Relaxed structures: In0.625Al0.375As/In0.4375Al0.5625As0.5Sb0.5 on InP(001)

Each layer is strained to the substrate's lattice, and an alloy is one quasirandom cell.

Bulk In0.4375Al0.5625As0.5Sb0.5, strained in its (001) plane (9 Al, 8 As, 7 In and 8 Sb atoms), relaxed in r2SCAN+rVV10:
32
Lattice="8.3226 0 0 0 8.3226 0 0 0 12.5392" pbc="T T T"
Al 4.103 4.152 0.636
Al 4.17 0.006 0.729
Al 0.09 4.246 0.733
In 8.283 8.284 0.845
As 2.138 4.211 2.089
Sb 6.215 4.101 2.227
As 2.214 8.297 2.182
As 6.074 0.049 2.277
In 2.155 2.116 3.672
Al 6.156 1.963 3.767
In 2.219 6.231 3.779
In 6.1 6.325 3.91
Sb 8.257 2.013 5.292
Sb 4.218 2.069 5.534
Sb 0.043 6.277 5.458
As 4.111 6.293 5.617
Al 4.178 4.279 6.98
In 8.251 4.087 7.094
Al 4.094 8.245 7.112
In 0.106 0.053 7.234
As 2.245 0.056 8.717
Sb 2.188 4.072 8.655
Sb 6.084 4.205 8.784
Sb 6.142 8.286 8.794
Al 2.258 1.974 10.225
Al 6.075 2.088 10.329
In 2.116 6.295 10.309
Al 6.218 6.237 10.448
Sb 0.037 2.144 11.669
As 4.129 2.047 11.829
As 8.263 6.194 11.806
As 4.233 6.267 11.898

A superlattice of the two layers (20 Al, 36 As, 28 In and 12 Sb atoms), relaxed in r2SCAN:
96
Lattice="8.3226 0 0 0 8.3226 0 0 0 36.7039" pbc="T T T"
Al 4.152 4.235 0.699
In 4.132 8.275 0.7
In 0.035 0.029 0.808
In 8.316 4.13 0.753
As 2.198 4.157 2.185
As 6.11 4.178 2.162
As 6.216 8.32 2.275
As 2.114 0.008 2.353
In 6.18 2.121 3.772
In 2.116 6.193 3.84
In 6.207 6.213 3.793
In 2.144 2.134 3.852
As 8.291 2.201 5.307
As 8.299 6.135 5.335
As 4.188 6.241 5.449
As 4.198 2.088 5.467
In 8.269 0.014 6.764
Al 4.2 4.169 6.783
Al 8.276 4.16 6.764
Al 4.199 8.321 6.784
As 2.075 4.164 8.017
As 2.179 0.005 8.13
As 6.239 4.166 8.204
As 6.126 0.004 8.314
In 2.119 2.122 9.632
Al 6.208 2.119 9.626
In 2.117 6.209 9.631
Al 6.21 6.213 9.625
As 8.221 2.089 11.011
As 8.221 6.244 11.011
As 4.27 2.197 11.133
As 4.271 6.137 11.132
In 4.214 0.006 12.585
In 8.273 0.005 12.573
Al 4.199 4.166 12.591
In 8.287 4.167 12.585
As 2.186 4.172 13.993
As 2.076 0.002 14.075
As 6.135 4.163 14.076
As 6.251 0.012 14.202
In 2.108 2.105 15.605
In 2.117 6.23 15.621
In 6.221 2.131 15.706
In 6.216 6.206 15.687
As 0.037 2.191 17.202
As 0.022 6.149 17.188
As 4.129 2.077 17.266
As 4.148 6.261 17.276
Al 4.153 0.012 18.622
Al 0.088 4.179 18.624
Al 4.093 4.166 18.57
In 8.316 0 18.664
As 2.12 4.194 19.993
As 6.102 0.051 20.108
Sb 6.221 4.115 20.117
As 2.205 8.312 20.067
Al 6.157 1.956 21.611
In 2.158 2.113 21.567
In 2.195 6.233 21.641
In 6.122 6.349 21.768
Sb 8.244 2.006 23.15
Sb 0.041 6.28 23.334
Sb 4.238 2.061 23.389
As 4.113 6.291 23.446
Al 4.181 4.28 24.813
In 8.243 4.078 24.943
Al 4.097 8.235 24.942
In 0.104 0.059 25.091
As 2.254 0.051 26.54
Sb 2.192 4.066 26.483
Sb 6.075 4.201 26.622
Sb 6.132 8.278 26.625
Al 2.265 1.962 28.04
Al 6.069 2.078 28.149
In 2.127 6.295 28.126
Al 6.212 6.235 28.27
Sb 0.039 2.121 29.464
As 4.128 2.033 29.643
As 8.265 6.202 29.598
As 4.235 6.266 29.719
Al 4.095 4.139 30.967
Al 0.098 4.241 31.025
Al 4.177 0.004 31.089
In 8.275 8.273 31.195
As 2.12 4.202 32.393
Sb 6.235 4.077 32.502
As 2.212 8.279 32.521
As 6.077 0.039 32.646
In 2.119 2.114 33.971
Al 6.188 1.991 34.09
In 2.225 6.201 34.099
In 6.099 6.259 34.21
Sb 8.264 2.05 35.647
Sb 4.205 2.179 35.773
Sb 0.037 6.264 35.752
As 4.122 6.146 35.9
